Relaxed structures: V4Pd

Hydrostatic pressure was applied to V4Pd. The atoms and the lattice relaxed at each pressure.

V4Pd (Fmmm), relaxed in HSE06:
{"group": "Fmmm", "cell": {"a": 3.11, "b": 4.342, "c": 19.904}, "sites": [["Pd", "4a", 0, 0, 0], ["V", "8i", 0, 0, 0.1999], ["V", "8i", 0, 0, 0.3932]]}

V4Pd (Fmmm), at 4 GPa, relaxed in r2SCAN:
{"group": "Fmmm", "cell": {"a": 3.077, "b": 4.253, "c": 20.336}, "sites": [["Pd", "4a", 0, 0, 0], ["V", "8i", 0, 0, 0.2], ["V", "8i", 0, 0, 0.3956]]}

V4Pd (Fmmm), at 4 GPa, relaxed in PBEsol:
{"group": "Fmmm", "cell": {"a": 3.044, "b": 4.221, "c": 20.282}, "sites": [["Pd", "4a", 0, 0, 0], ["V", "8i", 0, 0, 0.2001], ["V", "8i", 0, 0, 0.3957]]}

V4Pd (Fmmm), at 4 GPa, relaxed in HSE06:
{"group": "Fmmm", "cell": {"a": 3.09, "b": 4.311, "c": 19.794}, "sites": [["Pd", "4a", 0, 0, 0], ["V", "8i", 0, 0, 0.2], ["V", "8i", 0, 0, 0.3934]]}

V4Pd (Fmmm), at 8 GPa, relaxed in r2SCAN:
{"group": "Fmmm", "cell": {"a": 3.056, "b": 4.228, "c": 20.229}, "sites": [["Pd", "4a", 0, 0, 0], ["V", "8i", 0, 0, 0.2001], ["V", "8i", 0, 0, 0.3957]]}

V4Pd (Fmmm), at 8 GPa, relaxed in PBEsol:
{"group": "Fmmm", "cell": {"a": 3.025, "b": 4.196, "c": 20.178}, "sites": [["Pd", "4a", 0, 0, 0], ["V", "8i", 0, 0, 0.2002], ["V", "8i", 0, 0, 0.3957]]}

V4Pd (Fmmm), at 8 GPa, relaxed in HSE06:
{"group": "Fmmm", "cell": {"a": 3.073, "b": 4.28, "c": 19.696}, "sites": [["Pd", "4a", 0, 0, 0], ["V", "8i", 0, 0, 0.2001], ["V", "8i", 0, 0, 0.3935]]}

V4Pd (Fmmm), at 12 GPa, relaxed in r2SCAN:
{"group": "Fmmm", "cell": {"a": 3.037, "b": 4.205, "c": 20.129}, "sites": [["Pd", "4a", 0, 0, 0], ["V", "8i", 0, 0, 0.2002], ["V", "8i", 0, 0, 0.3957]]}

V4Pd (Fmmm), at 12 GPa, relaxed in PBEsol:
{"group": "Fmmm", "cell": {"a": 3.006, "b": 4.175, "c": 20.075}, "sites": [["Pd", "4a", 0, 0, 0], ["V", "8i", 0, 0, 0.2002], ["V", "8i", 0, 0, 0.3957]]}

V4Pd (Fmmm), at 12 GPa, relaxed in HSE06:
{"group": "Fmmm", "cell": {"a": 3.058, "b": 4.249, "c": 19.606}, "sites": [["Pd", "4a", 0, 0, 0], ["V", "8i", 0, 0, 0.2002], ["V", "8i", 0, 0, 0.3937]]}
